Relaxed structures from a DFT study of interstitial H in amorphous In-Ga-Zn oxide (In:Ga:Zn = 2:1:3)

They can include metastable forms and reference structures, such as a clean host or a free molecule. Learned potentials proposed many of the starting structures, and made any amorphous part.

A periodic cell (Ga12HIn24O90Zn36, charge -1), relaxed in HSE06:
163
Lattice="12.5641 0 0 0 12.5641 0 0 0 12.5641" pbc="T T T"
In 9.752 1.558 0.085
O 8.572 10.21 0.115
Zn 5.531 7.043 0.242
O 2.743 2 0.281
Zn 3.981 9.73 0.37
O 10.321 5.608 0.536
O 0.927 6.926 0.481
O 3.674 4.801 0.569
In 0.295 8.885 0.737
O 3.878 11.857 0.706
O 0.612 0.331 0.845
O 5.788 2.27 0.837
O 6.564 5.469 0.76
Ga 0.888 2.162 0.897
Zn 2.694 6.385 0.961
O 11.525 2.52 1.141
O 8.685 3.13 1.141
O 3.946 7.898 1.055
Zn 1.926 11.578 1.096
O 7.026 8.106 1.313
Ga 11.585 12.294 1.507
O 11.647 10.427 1.653
O 6.866 11.675 1.732
O 9.801 0.214 1.795
In 5.268 4.148 1.762
Zn 6.359 9.785 1.862
Zn 8.752 11.152 1.883
Zn 6.547 1.037 2.089
Ga 10.515 6.097 2.288
O 11.298 7.81 2.332
Zn 4.16 11.868 2.621
O 1.477 8.799 2.671
O 1.171 2.677 2.826
O 4.667 9.913 2.764
Zn 11.784 3.335 2.891
O 8.925 5.575 2.944
In 7.177 6.653 2.89
Ga 8.445 3.511 2.975
O 2.427 6.097 2.962
O 5.165 6.257 3.027
O 11.955 5.263 3.071
Ga 10.888 9.45 3.079
O 2.22 11.796 3.051
In 0.588 6.965 3.2
In 3.808 7.821 3.217
O 7.889 1.629 3.349
O 6.753 4.162 3.338
O 9.15 9.916 3.336
O 11.871 0.285 3.449
Zn 9.907 1.146 3.544
Zn 2.27 4.224 3.469
O 5.196 0.567 3.555
O 4.127 3.542 3.65
O 10.111 3.099 3.908
In 1.191 0.821 4.142
In 1.574 10.113 4.266
O 11.884 10.021 4.532
Ga 4.574 1.981 4.552
Zn 5.337 4.96 4.585
O 7.083 7.93 4.652
Zn 4.957 10.262 4.67
In 7.311 0.221 4.823
O 3.342 9.001 4.936
Ga 8.34 9.276 4.933
O 6.826 10.722 4.86
O 9.414 0.034 5.054
O 9.861 7.928 5.079
Zn 11.204 11.813 5.088
O 0.292 7.403 5.209
O 2.902 1.554 5.319
O 1.628 4.869 5.439
O 1.321 11.656 5.59
O 6.085 1.871 5.652
Zn 10.767 3.272 5.822
O 7.881 5.41 5.76
O 4.714 6.416 5.754
O 0.021 2.324 5.864
Zn 11.496 8.625 5.909
Ga 0.148 5.809 6.05
Ga 9.388 6.412 5.999
Zn 1.8 3.032 6.202
H 5.62 4.174 6.159
O 10.919 5.309 6.324
In 7.392 3.506 6.381
O 4.472 11.08 6.443
Zn 3.246 5.593 6.572
In 6.511 7.003 6.611
Zn 3.05 12.491 6.641
O 8.531 9.946 6.688
O 9.261 2.635 6.866
O 7.493 0.004 6.984
O 11.34 12.343 6.986
Zn 9.453 0.546 7.064
In 6.612 10.692 7.132
In 3.728 9.174 7.154
O 8.531 7.314 7.448
O 1.668 9.315 7.384
In 0.342 11.015 7.55
Zn 6.177 1.185 7.574
Zn 12.434 1.351 7.566
O 2.938 3.899 7.572
O 5.752 8.783 7.595
O 11.478 9.355 7.667
O 0.447 6.268 7.85
O 1.593 0.2 7.889
O 3.197 7.098 8.004
O 4.383 0.818 8.079
Ga 1.452 7.729 8.285
O 6.906 2.817 8.367
In 9.427 9.204 8.383
O 12.229 3.746 8.642
O 6.228 5.989 8.689
In 11.161 5.552 8.838
In 3.99 2.613 8.912
Zn 1.472 4.323 8.905
O 9.181 4.863 9.011
O 9.341 0.832 9.098
In 9.01 2.83 9.323
O 3.824 10.015 9.312
O 6.406 11.273 9.269
In 8.152 6.679 9.434
O 10.411 7.536 9.43
O 12.248 1.125 9.531
Zn 4.548 12.014 9.52
Zn 6.448 4.265 9.568
In 4.208 6.18 9.648
O 0.196 10.816 9.705
Zn 1.546 0.708 9.759
Zn 11.845 9.009 9.813
O 9.719 10.778 9.813
Zn 8.142 12.059 9.806
O 2.215 2.575 9.925
O 1.153 8.2 10.035
O 7.749 8.7 9.951
In 5.735 9.256 9.991
Zn 11.02 12.322 9.995
O 4.604 4.13 10.167
O 2.294 5.463 10.322
Zn 12.143 2.82 10.386
In 2.046 10.213 10.412
O 2.868 12.224 10.693
O 11.791 5.64 10.844
O 5.019 1.256 10.876
O 5.047 7.484 10.942
O 7.464 3.433 11.023
O 10.278 2.957 11.134
Zn 0.901 6.539 11.156
O 8.514 6.646 11.506
Zn 10.531 7.009 11.541
In 2.786 3.753 11.615
O 7.766 0.587 11.682
Ga 6.512 1.984 11.73
O 11.347 8.824 11.793
Zn 10.244 10.483 11.792
O 0.688 3.446 12.045
O 5.681 10.058 11.982
O 10.828 12.356 12.021
Ga 3.702 0.669 12.07
Zn 7.943 8.48 12.08
Zn 6.985 11.448 12.308
Zn 11.492 4.247 12.408
In 8.342 4.798 12.517
O 1.95 9.971 12.497

A periodic cell (Ga12HIn24O90Zn36, charge -1), relaxed in r2SCAN:
163
Lattice="12.5641 0 0 0 12.5641 0 0 0 12.5641" pbc="T T T"
O 8.453 10.33 0.043
In 9.654 1.577 0.07
Zn 5.531 7.094 0.149
O 2.778 1.894 0.326
Zn 3.882 9.715 0.292
O 0.884 6.911 0.414
O 3.648 4.801 0.534
O 10.382 5.588 0.526
O 6.536 5.539 0.748
In 0.224 8.863 0.703
O 5.779 2.333 0.815
O 0.616 0.279 0.889
Ga 0.897 2.108 0.897
Zn 2.65 6.364 0.869
O 3.904 7.888 0.938
O 3.776 11.696 0.859
O 11.519 2.485 1.124
O 8.678 3.185 1.186
Zn 1.84 11.457 1.249
O 7.002 8.15 1.251
Ga 11.51 12.312 1.434
Zn 6.254 9.861 1.603
O 11.612 10.435 1.625
In 5.244 4.174 1.704
O 6.765 11.793 1.697
O 9.713 0.229 1.797
Zn 8.641 11.166 1.82
Zn 6.555 1.157 2.063
Ga 10.51 6.115 2.277
O 11.302 7.834 2.307
O 1.532 8.814 2.679
Zn 4.206 11.866 2.742
O 1.152 2.675 2.803
Zn 11.771 3.344 2.846
O 4.694 9.892 2.768
O 8.899 5.642 2.931
O 2.398 6.098 2.869
In 7.123 6.728 2.851
Ga 8.435 3.595 2.994
Ga 10.833 9.484 3.05
O 11.925 5.274 3.11
O 5.103 6.37 3.102
In 3.709 7.917 3.077
In 0.58 6.977 3.191
O 2.247 11.764 3.154
O 6.723 4.248 3.294
O 9.079 9.918 3.284
O 11.816 0.287 3.417
O 7.83 1.72 3.413
Zn 2.23 4.237 3.38
Zn 9.896 1.174 3.53
O 4.086 3.571 3.567
O 5.259 0.606 3.703
O 10.097 3.131 3.878
In 1.138 0.801 4.136
In 1.555 10.069 4.362
Zn 5.331 4.945 4.475
O 11.842 10.028 4.508
Ga 4.513 2.067 4.574
In 7.307 0.122 4.663
O 7.052 7.899 4.71
Zn 4.963 10.146 4.679
O 6.808 10.654 4.839
Ga 8.302 9.281 4.921
O 9.388 0 5.005
O 9.832 7.936 5.026
O 3.36 8.933 4.979
Zn 11.192 11.829 5.074
O 0.29 7.471 5.205
O 2.861 1.547 5.298
O 1.587 4.908 5.322
O 1.25 11.657 5.622
O 7.866 5.376 5.745
O 12.526 2.259 5.769
Zn 10.802 3.276 5.756
O 5.778 2.515 5.851
Zn 11.438 8.653 5.892
Ga 0.123 5.837 5.983
Ga 9.378 6.417 5.962
Zn 1.673 3.025 6.087
O 4.974 5.743 6.111
O 10.908 5.312 6.265
O 4.456 11.132 6.408
In 7.564 3.511 6.452
Zn 3.153 5.543 6.527
In 6.536 6.997 6.665
O 8.524 10.011 6.678
Zn 3.031 12.527 6.664
O 7.334 0.168 6.775
O 9.37 2.589 6.829
Zn 9.395 0.552 7.024
O 11.29 12.39 6.97
In 6.598 10.77 7.116
In 3.704 9.27 7.194
O 2.706 3.846 7.448
O 8.564 7.321 7.424
O 1.626 9.378 7.357
Zn 6.079 1.335 7.503
Zn 12.372 1.422 7.584
O 5.739 8.793 7.574
In 0.282 11.066 7.553
O 11.449 9.356 7.651
O 0.451 6.243 7.801
O 3.156 7.148 7.836
O 1.56 0.254 7.878
O 4.372 0.837 8.17
Ga 1.398 7.76 8.192
O 6.958 2.879 8.374
In 9.401 9.233 8.387
O 12.22 3.668 8.587
H 4.548 4.574 8.698
In 3.946 2.753 8.758
In 11.185 5.513 8.789
O 6.348 6.025 8.803
Zn 1.437 4.305 8.919
O 9.221 4.839 8.922
O 9.303 0.829 9.038
O 6.47 11.279 9.224
O 3.836 10.064 9.315
In 8.989 2.829 9.422
O 10.434 7.506 9.419
In 4.229 6.282 9.468
In 8.254 6.658 9.46
O 12.236 1.108 9.551
Zn 6.297 4.249 9.635
Zn 4.596 12.051 9.613
Zn 1.558 0.74 9.75
O 0.14 10.792 9.701
Zn 11.828 8.981 9.805
O 9.718 10.802 9.826
O 2.211 2.595 9.873
O 7.785 8.704 9.937
Zn 8.155 12.105 9.9
O 1.165 8.163 9.98
In 5.775 9.292 9.986
Zn 11.025 12.301 9.999
O 2.447 5.386 10.288
Zn 12.161 2.809 10.395
In 2.012 10.219 10.392
O 4.922 3.135 10.664
O 2.792 12.215 10.722
O 11.87 5.594 10.798
O 4.967 7.534 10.876
O 7.529 3.53 11.011
Zn 1.002 6.478 11.09
O 10.316 2.975 11.151
O 5.283 0.47 11.31
O 8.572 6.696 11.547
Zn 10.599 6.963 11.533
O 7.824 0.785 11.62
Ga 6.316 2.094 11.606
In 2.892 3.606 11.617
O 11.281 8.824 11.768
Zn 10.185 10.493 11.799
O 5.65 10.054 12.019
O 10.815 12.358 12.044
O 0.745 3.403 12.051
Zn 7.987 8.538 12.06
Ga 3.655 0.47 12.188
Zn 6.711 11.735 12.224
Zn 11.544 4.215 12.414
In 8.344 4.835 12.53
O 1.866 9.953 12.48

A periodic cell (Ga12HIn24O90Zn36, charge -1), relaxed in HSE06:
163
Lattice="12.5641 0 0 0 12.5641 0 0 0 12.5641" pbc="T T T"
O 8.459 10.318 0.045
In 9.652 1.578 0.068
Zn 5.523 7.099 0.16
O 2.768 1.884 0.309
Zn 3.865 9.714 0.285
O 0.902 6.932 0.411
O 10.362 5.585 0.523
O 3.622 4.771 0.572
O 6.516 5.527 0.731
In 0.227 8.865 0.696
O 5.787 2.329 0.821
O 0.605 0.287 0.887
Ga 0.889 2.113 0.894
Zn 2.655 6.362 0.896
O 3.765 11.699 0.851
O 3.901 7.894 0.954
O 11.516 2.489 1.118
O 8.677 3.187 1.176
Zn 1.832 11.468 1.239
O 6.999 8.141 1.255
Ga 11.508 12.314 1.432
Zn 6.242 9.854 1.599
O 11.623 10.438 1.623
In 5.252 4.162 1.695
O 6.772 11.783 1.695
O 9.719 0.231 1.79
Zn 8.649 11.161 1.817
Zn 6.554 1.145 2.073
Ga 10.505 6.12 2.266
O 11.302 7.836 2.307
O 1.523 8.817 2.684
Zn 4.197 11.865 2.733
O 1.153 2.674 2.8
Zn 11.769 3.353 2.836
O 4.694 9.897 2.78
O 8.889 5.655 2.909
O 2.391 6.116 2.892
In 7.124 6.739 2.858
Ga 8.432 3.593 2.982
Ga 10.843 9.486 3.044
O 11.929 5.284 3.078
O 5.111 6.402 3.108
In 3.704 7.927 3.084
O 2.239 11.773 3.147
In 0.572 6.986 3.195
O 6.724 4.254 3.276
O 9.092 9.914 3.291
O 11.822 0.294 3.42
O 7.825 1.713 3.421
Zn 2.239 4.242 3.375
Zn 9.89 1.175 3.528
O 4.094 3.572 3.568
O 5.257 0.601 3.706
O 10.092 3.136 3.862
In 1.14 0.8 4.128
In 1.559 10.082 4.346
Zn 5.327 4.961 4.457
O 11.848 10.024 4.501
Ga 4.521 2.069 4.57
In 7.314 0.119 4.673
O 7.064 7.895 4.716
Zn 4.978 10.134 4.69
O 6.819 10.657 4.849
Ga 8.311 9.275 4.929
O 9.386 0 5.002
O 9.827 7.933 5.049
O 3.352 8.944 4.973
Zn 11.196 11.828 5.067
O 0.283 7.455 5.199
O 2.862 1.547 5.282
O 1.588 4.906 5.338
O 1.244 11.653 5.608
Zn 10.797 3.287 5.748
O 12.527 2.265 5.785
O 5.793 2.515 5.839
O 7.87 5.369 5.758
Zn 11.445 8.651 5.885
Ga 0.127 5.836 5.997
Ga 9.376 6.412 5.976
Zn 1.682 3.027 6.086
O 4.984 5.748 6.105
O 10.911 5.314 6.256
O 4.459 11.122 6.419
In 7.562 3.514 6.458
Zn 3.17 5.532 6.547
In 6.537 6.997 6.664
O 8.511 9.991 6.694
Zn 3.032 12.526 6.65
O 7.323 0.153 6.773
O 9.356 2.589 6.8
Zn 9.396 0.562 7.018
O 11.29 12.361 6.969
In 6.599 10.76 7.119
In 3.705 9.271 7.198
O 8.551 7.309 7.432
O 1.638 9.375 7.363
Zn 6.082 1.343 7.491
O 2.717 3.833 7.46
In 0.285 11.047 7.547
Zn 12.381 1.376 7.562
O 5.729 8.789 7.552
O 11.448 9.351 7.651
O 0.439 6.264 7.804
O 1.565 0.222 7.869
O 3.159 7.144 7.851
O 4.379 0.859 8.178
Ga 1.406 7.761 8.196
O 6.964 2.885 8.371
In 9.404 9.225 8.388
O 12.231 3.707 8.616
H 4.544 4.582 8.694
In 3.948 2.759 8.784
In 11.191 5.523 8.817
O 6.346 6.022 8.821
Zn 1.455 4.306 8.93
O 9.236 4.84 8.946
O 9.297 0.851 9.035
O 6.469 11.268 9.221
O 3.838 10.05 9.323
In 8.982 2.838 9.441
O 10.424 7.511 9.415
O 12.244 1.106 9.53
In 4.232 6.287 9.476
In 8.249 6.656 9.459
Zn 6.301 4.243 9.641
Zn 4.601 12.053 9.607
Zn 1.568 0.74 9.73
O 0.155 10.79 9.688
Zn 11.832 8.983 9.807
O 9.72 10.801 9.814
O 2.221 2.594 9.886
O 7.772 8.698 9.932
Zn 8.162 12.11 9.888
O 1.169 8.17 9.976
In 5.773 9.292 9.994
Zn 11.026 12.31 9.999
O 2.462 5.387 10.307
Zn 12.162 2.8 10.385
In 2.013 10.22 10.382
O 4.922 3.14 10.675
O 2.796 12.209 10.711
O 11.868 5.615 10.813
O 4.97 7.535 10.873
O 7.532 3.524 11.02
O 10.32 2.956 11.148
Zn 1.006 6.487 11.091
O 5.281 0.474 11.313
O 8.563 6.688 11.539
Zn 10.588 6.968 11.536
O 7.821 0.782 11.621
Ga 6.317 2.093 11.615
In 2.885 3.605 11.629
O 11.286 8.827 11.77
Zn 10.18 10.496 11.79
O 0.741 3.4 12.048
O 5.643 10.05 12.022
O 10.807 12.364 12.04
Zn 7.98 8.533 12.059
Ga 3.649 0.466 12.175
Zn 6.702 11.737 12.234
Zn 11.528 4.211 12.404
In 8.328 4.842 12.537
O 1.858 9.957 12.466

A periodic cell (Ga12HIn24O90Zn36, charge -1), relaxed in r2SCAN:
163
Lattice="12.5641 0 0 0 12.5641 0 0 0 12.5641" pbc="T T T"
In 9.732 1.532 0.085
O 2.738 1.928 0.245
Zn 5.562 7.133 0.188
O 8.559 10.19 0.166
Zn 3.955 9.747 0.315
O 6.32 5.333 0.355
O 0.904 6.886 0.418
O 10.31 5.563 0.5
Ga 0.871 2.072 0.819
O 5.779 2.217 0.806
In 0.279 8.837 0.765
O 3.887 11.799 0.777
O 0.617 0.248 0.853
O 3.323 4.577 0.908
Zn 2.669 6.399 0.902
O 3.917 7.892 0.945
O 11.501 2.471 1.097
O 8.618 3.129 1.124
Zn 1.933 11.514 1.178
O 7.034 8.025 1.303
Ga 11.549 12.263 1.482
In 5.272 4.102 1.67
Zn 6.342 9.76 1.732
O 11.611 10.395 1.66
O 9.748 0.203 1.821
O 6.855 11.7 1.784
Zn 8.736 11.12 1.938
Zn 6.583 1.076 2.09
Ga 10.539 6.093 2.235
O 11.342 7.789 2.35
O 1.177 2.637 2.698
O 1.519 8.752 2.708
O 4.699 9.875 2.747
Zn 4.232 11.85 2.695
Zn 11.818 3.308 2.834
Zn 2.409 4.153 2.79
Ga 8.468 3.587 2.943
O 8.942 5.617 2.932
O 2.446 6.105 2.928
O 11.958 5.226 3.011
O 5.16 6.347 3
In 7.19 6.712 3.026
In 3.732 7.878 3.1
Ga 10.861 9.42 3.092
O 2.279 11.748 3.103
O 6.764 4.298 3.212
In 0.611 6.89 3.316
O 9.1 9.831 3.337
O 11.855 0.286 3.413
O 7.841 1.73 3.426
Zn 9.91 1.169 3.548
O 4.152 3.506 3.497
O 5.284 0.557 3.694
O 10.121 3.121 3.845
In 1.184 0.795 4.119
In 1.57 10.054 4.342
Zn 5.281 4.919 4.412
Ga 4.536 2.028 4.55
O 11.854 10.026 4.533
In 7.315 0.103 4.676
Zn 4.966 10.127 4.673
O 7.022 7.909 4.777
O 6.825 10.63 4.838
O 3.366 8.897 4.973
Ga 8.306 9.273 4.994
O 9.397 12.52 4.981
O 9.801 7.931 5.107
Zn 11.225 11.827 5.063
O 2.869 1.58 5.257
O 1.503 5.046 5.349
O 0.227 7.507 5.261
O 1.306 11.648 5.602
O 0.028 2.259 5.728
Zn 10.892 3.281 5.727
O 7.839 5.359 5.719
O 5.837 2.496 5.771
Zn 1.71 3.161 5.927
Zn 11.407 8.687 5.948
O 4.885 5.809 5.985
Ga 9.339 6.401 6.019
Ga 0.076 5.896 6.095
In 7.672 3.422 6.297
O 10.871 5.313 6.311
O 4.464 11.073 6.376
Zn 3.082 5.642 6.486
Zn 3.024 12.517 6.633
In 6.452 6.95 6.696
O 8.506 10.005 6.744
O 7.34 0.159 6.782
O 9.48 2.543 6.784
O 11.323 12.386 6.944
Zn 9.422 0.506 7.017
In 6.567 10.772 7.123
In 3.702 9.243 7.209
O 2.665 3.937 7.408
O 1.624 9.353 7.377
Zn 6.062 1.362 7.483
Zn 12.424 1.408 7.547
O 8.48 7.279 7.468
O 5.737 8.784 7.607
In 0.294 11.048 7.568
O 11.417 9.383 7.702
O 1.55 0.222 7.877
O 0.389 6.304 7.894
O 3.182 7.124 7.926
O 4.319 0.78 7.992
O 7.16 2.811 8.239
Ga 1.435 7.754 8.268
In 9.366 9.189 8.446
In 4.011 2.817 8.573
O 12.167 3.683 8.591
O 6.19 5.909 8.738
In 11.135 5.536 8.831
Zn 1.411 4.269 8.885
O 9.355 0.769 9.046
O 9.182 4.841 8.983
O 6.444 11.294 9.241
In 9.03 2.792 9.327
O 3.821 10.09 9.31
Zn 6.153 4.013 9.409
O 12.266 1.11 9.544
In 8.095 6.597 9.458
O 10.392 7.521 9.459
Zn 4.556 12.12 9.507
In 4.213 6.211 9.633
Zn 1.618 0.812 9.718
O 0.127 10.803 9.73
O 2.358 2.623 9.849
Zn 11.821 8.984 9.822
Zn 8.169 12.047 9.831
O 9.712 10.758 9.885
O 1.164 8.21 10.032
O 7.742 8.664 9.973
In 5.741 9.316 9.98
Zn 11.075 12.265 10.013
O 2.319 5.419 10.26
Zn 12.082 2.802 10.365
In 2.013 10.251 10.421
O 2.818 12.228 10.706
O 11.816 5.601 10.829
O 7.409 3.356 10.913
O 4.983 7.591 10.91
O 5.117 0.981 10.958
O 4.791 4.482 10.965
O 10.233 2.968 11.146
Zn 0.927 6.523 11.095
O 8.501 6.621 11.522
Zn 10.538 6.973 11.532
In 2.79 3.712 11.615
O 7.851 0.572 11.706
Ga 6.526 1.915 11.695
H 5.386 4.811 11.706
O 11.326 8.787 11.811
Zn 10.246 10.451 11.839
O 0.674 3.372 11.978
Ga 3.711 0.578 12.096
Zn 7.979 8.47 12.062
O 5.741 10.047 12.055
O 10.839 12.323 12.058
Zn 7.014 11.482 12.325
Zn 11.521 4.234 12.397
In 8.303 4.733 12.41
O 1.928 9.954 12.517

A periodic cell (Ga12HIn24O90Zn36, charge -1), relaxed in HSE06:
163
Lattice="12.5641 0 0 0 12.5641 0 0 0 12.5641" pbc="T T T"
In 9.738 1.533 0.084
O 2.735 1.926 0.23
Zn 5.552 7.137 0.199
O 8.56 10.189 0.159
Zn 3.941 9.744 0.303
O 6.316 5.338 0.388
O 0.918 6.91 0.415
O 10.287 5.559 0.5
O 0.609 0.258 0.85
Ga 0.869 2.078 0.816
O 5.794 2.22 0.813
In 0.279 8.844 0.755
O 3.875 11.801 0.771
O 3.328 4.573 0.919
Zn 2.667 6.399 0.924
O 3.912 7.897 0.963
O 11.5 2.472 1.087
O 8.622 3.134 1.113
Zn 1.925 11.524 1.166
O 7.029 8.028 1.307
Ga 11.552 12.267 1.486
In 5.274 4.086 1.673
Zn 6.324 9.762 1.726
O 11.618 10.399 1.657
O 9.757 0.203 1.813
O 6.863 11.693 1.779
Zn 8.743 11.113 1.933
Zn 6.582 1.064 2.099
Ga 10.528 6.097 2.228
O 11.334 7.79 2.345
O 1.177 2.636 2.692
O 1.504 8.757 2.707
Zn 4.223 11.848 2.689
Zn 11.818 3.319 2.816
Zn 2.42 4.153 2.787
O 4.697 9.879 2.762
Ga 8.462 3.585 2.932
O 8.927 5.631 2.916
O 2.434 6.117 2.938
O 11.957 5.239 2.986
O 5.162 6.376 3.025
In 7.185 6.722 3.022
In 3.723 7.885 3.107
Ga 10.868 9.421 3.085
O 2.27 11.752 3.096
O 6.763 4.299 3.2
In 0.6 6.899 3.307
O 9.112 9.83 3.343
O 11.863 0.29 3.413
O 7.838 1.722 3.43
Zn 9.9 1.169 3.544
O 4.162 3.507 3.502
O 5.283 0.552 3.696
O 10.118 3.125 3.82
In 1.187 0.787 4.114
In 1.572 10.062 4.324
Zn 5.284 4.933 4.408
O 11.858 10.02 4.524
Ga 4.545 2.027 4.55
In 7.319 0.103 4.689
Zn 4.979 10.111 4.687
O 7.036 7.9 4.779
O 6.834 10.633 4.848
O 3.355 8.905 4.966
Ga 8.31 9.267 4.999
O 9.394 12.517 4.975
O 9.794 7.928 5.126
Zn 11.225 11.823 5.053
O 2.87 1.575 5.238
O 0.218 7.494 5.245
O 1.505 5.048 5.373
O 1.299 11.64 5.585
O 0.023 2.257 5.734
Zn 10.886 3.292 5.71
O 7.843 5.348 5.731
O 5.855 2.491 5.762
Zn 1.706 3.159 5.922
Zn 11.412 8.683 5.939
O 4.899 5.804 5.998
Ga 9.336 6.395 6.026
Ga 0.077 5.899 6.102
In 7.67 3.426 6.313
O 10.873 5.316 6.295
O 4.467 11.058 6.389
Zn 3.097 5.622 6.513
Zn 3.036 12.519 6.631
O 9.468 2.537 6.734
In 6.455 6.947 6.7
O 7.329 0.146 6.781
O 8.49 9.984 6.757
O 11.324 12.354 6.941
Zn 9.426 0.52 7.009
In 6.567 10.763 7.124
In 3.703 9.241 7.217
O 2.658 3.912 7.412
O 1.638 9.344 7.387
Zn 6.068 1.371 7.483
Zn 12.433 1.36 7.519
O 8.473 7.265 7.473
O 5.727 8.779 7.59
In 0.297 11.026 7.56
O 11.416 9.377 7.698
O 1.555 0.185 7.866
O 0.369 6.334 7.891
O 3.187 7.114 7.948
O 4.322 0.794 7.999
O 7.185 2.811 8.242
Ga 1.447 7.749 8.278
In 9.368 9.183 8.444
In 4.012 2.829 8.59
O 12.176 3.724 8.62
O 6.199 5.919 8.756
Zn 1.427 4.267 8.896
In 11.143 5.547 8.856
O 9.353 0.792 9.04
O 9.201 4.842 9.003
O 6.448 11.281 9.236
O 3.824 10.076 9.321
In 9.018 2.802 9.357
Zn 6.143 4.014 9.4
O 12.276 1.11 9.514
In 8.102 6.595 9.458
O 10.381 7.525 9.458
Zn 4.566 12.122 9.505
Zn 1.63 0.809 9.694
In 4.224 6.202 9.651
O 0.14 10.802 9.716
Zn 11.823 8.988 9.821
Zn 8.179 12.053 9.817
O 2.361 2.622 9.861
O 9.715 10.756 9.869
O 1.164 8.218 10.03
O 7.732 8.658 9.966
In 5.74 9.311 9.982
Zn 11.079 12.275 10.007
O 2.327 5.423 10.273
Zn 12.093 2.79 10.355
In 2.012 10.255 10.41
O 2.82 12.223 10.696
O 11.812 5.624 10.845
O 7.404 3.362 10.925
O 4.981 7.594 10.912
O 5.13 0.96 10.982
O 4.779 4.5 11.002
O 10.246 2.946 11.141
Zn 0.93 6.531 11.096
O 8.49 6.617 11.518
Zn 10.528 6.979 11.538
In 2.787 3.714 11.621
O 7.854 0.576 11.704
Ga 6.53 1.915 11.702
H 5.369 4.822 11.738
O 11.327 8.794 11.811
Zn 10.241 10.46 11.827
O 0.674 3.375 11.98
O 10.835 12.332 12.049
Ga 3.703 0.574 12.086
Zn 7.964 8.473 12.057
O 5.737 10.043 12.054
Zn 7.015 11.481 12.33
Zn 11.502 4.23 12.382
In 8.28 4.747 12.427
O 1.92 9.959 12.501

A periodic cell (Ga12In24O90Zn36), relaxed in r2SCAN:
162
Lattice="12.5641 0 0 0 12.5641 0 0 0 12.5641" pbc="T T T"
In 9.728 1.544 0.113
Zn 5.557 7.109 0.204
O 8.566 10.199 0.172
O 2.729 1.962 0.271
Zn 4.015 9.775 0.384
O 10.317 5.585 0.546
O 0.903 6.911 0.461
O 6.448 5.432 0.594
O 0.616 0.265 0.838
O 5.758 2.18 0.806
O 3.417 4.636 0.821
In 0.293 8.87 0.781
O 3.93 11.869 0.768
Ga 0.858 2.094 0.858
Zn 2.678 6.42 0.905
O 3.934 7.903 0.973
O 11.49 2.47 1.15
O 8.63 3.125 1.172
Zn 1.964 11.563 1.174
O 7.022 8.085 1.349
Ga 11.565 12.277 1.504
In 5.298 4.083 1.653
O 11.624 10.408 1.691
O 9.768 0.211 1.846
O 6.883 11.689 1.839
Zn 8.783 11.12 1.925
Zn 6.408 9.768 1.961
Zn 6.605 1.081 2.101
Ga 10.539 6.096 2.29
O 11.344 7.797 2.369
O 1.179 2.654 2.73
O 1.541 8.764 2.733
Zn 4.231 11.909 2.692
Zn 2.414 4.157 2.836
O 4.66 9.923 2.752
Zn 11.805 3.323 2.877
O 2.426 6.084 2.932
Ga 8.471 3.574 3.001
O 8.944 5.595 2.969
In 7.162 6.654 2.969
O 11.952 5.234 3.088
O 5.127 6.364 3.086
In 3.719 7.892 3.12
Ga 10.877 9.423 3.124
O 2.282 11.8 3.109
O 6.756 4.271 3.253
In 0.604 6.913 3.305
O 11.876 0.293 3.444
O 7.859 1.708 3.439
O 9.119 9.852 3.359
O 4.156 3.494 3.482
Zn 9.937 1.171 3.572
O 5.302 0.565 3.72
O 10.126 3.113 3.925
In 1.191 0.842 4.159
In 1.582 10.098 4.336
Zn 5.275 4.906 4.432
Ga 4.555 2.04 4.562
O 11.887 10.016 4.562
In 7.352 0.059 4.656
Zn 4.925 10.192 4.69
O 7.074 7.87 4.753
O 6.81 10.6 4.826
O 3.372 8.932 4.991
Ga 8.329 9.24 4.994
O 9.427 12.531 5.017
O 9.855 7.93 5.116
Zn 11.248 11.819 5.091
O 2.901 1.581 5.307
O 0.269 7.448 5.284
O 1.603 4.964 5.523
O 1.318 11.67 5.625
O 7.885 5.354 5.749
O 0.069 2.294 5.807
O 5.832 2.524 5.798
Zn 10.877 3.266 5.813
Ga 9.382 6.399 6.021
Zn 11.471 8.656 5.972
Zn 1.814 3.104 6.122
O 4.963 5.731 6.062
Ga 0.129 5.848 6.132
In 7.618 3.471 6.411
O 10.904 5.304 6.363
O 4.458 11.107 6.421
Zn 3.167 5.591 6.569
In 6.499 6.959 6.68
O 8.518 10.01 6.728
Zn 3.021 12.518 6.651
O 7.344 0.145 6.764
O 9.428 2.57 6.898
Zn 9.418 0.495 7.036
O 11.331 12.378 6.977
In 6.579 10.756 7.123
In 3.704 9.233 7.209
Zn 6.066 1.337 7.431
O 1.631 9.334 7.387
O 8.519 7.298 7.463
Zn 12.43 1.402 7.578
O 2.894 3.869 7.601
O 5.74 8.781 7.587
In 0.318 11.046 7.591
O 11.445 9.378 7.724
O 1.575 0.232 7.918
O 0.421 6.277 7.938
O 3.197 7.105 7.954
O 4.362 0.803 8.057
O 6.971 2.84 8.335
Ga 1.449 7.743 8.294
In 9.39 9.21 8.431
O 12.196 3.694 8.615
In 11.129 5.525 8.848
O 6.234 5.972 8.751
In 3.927 2.588 8.926
Zn 1.434 4.305 8.895
O 9.149 4.829 9.001
O 9.276 0.757 9.058
O 6.413 11.282 9.235
In 9.04 2.776 9.337
O 3.816 10.045 9.314
O 12.199 1.103 9.547
In 8.158 6.661 9.473
O 10.387 7.52 9.465
Zn 4.553 12.033 9.52
Zn 6.441 4.228 9.58
In 4.2 6.157 9.626
Zn 1.499 0.675 9.808
Zn 11.834 9.002 9.832
O 0.175 10.824 9.753
O 2.151 2.55 9.949
O 9.707 10.763 9.886
Zn 8.123 12.02 9.876
O 7.75 8.698 9.978
In 5.732 9.258 9.976
Zn 11.008 12.28 10.02
O 1.163 8.206 10.054
O 4.595 4.093 10.22
O 2.284 5.445 10.329
Zn 12.14 2.805 10.392
In 2.039 10.209 10.465
O 2.859 12.211 10.715
O 5.013 1.207 10.843
O 11.781 5.607 10.852
O 5.001 7.504 10.921
O 7.465 3.377 11.018
O 10.263 2.94 11.148
Zn 0.882 6.536 11.139
In 2.749 3.734 11.623
O 8.511 6.652 11.55
Zn 10.538 6.998 11.566
O 7.77 0.542 11.715
Ga 6.506 1.928 11.692
O 11.345 8.807 11.816
Zn 10.249 10.456 11.843
O 0.651 3.414 12.048
O 5.703 10.062 11.983
Ga 3.712 0.639 12.086
Zn 7.953 8.482 12.103
O 10.815 12.334 12.067
Zn 11.485 4.233 12.417
Zn 6.981 11.433 12.38
In 8.324 4.78 12.506
O 1.963 9.974 12.561
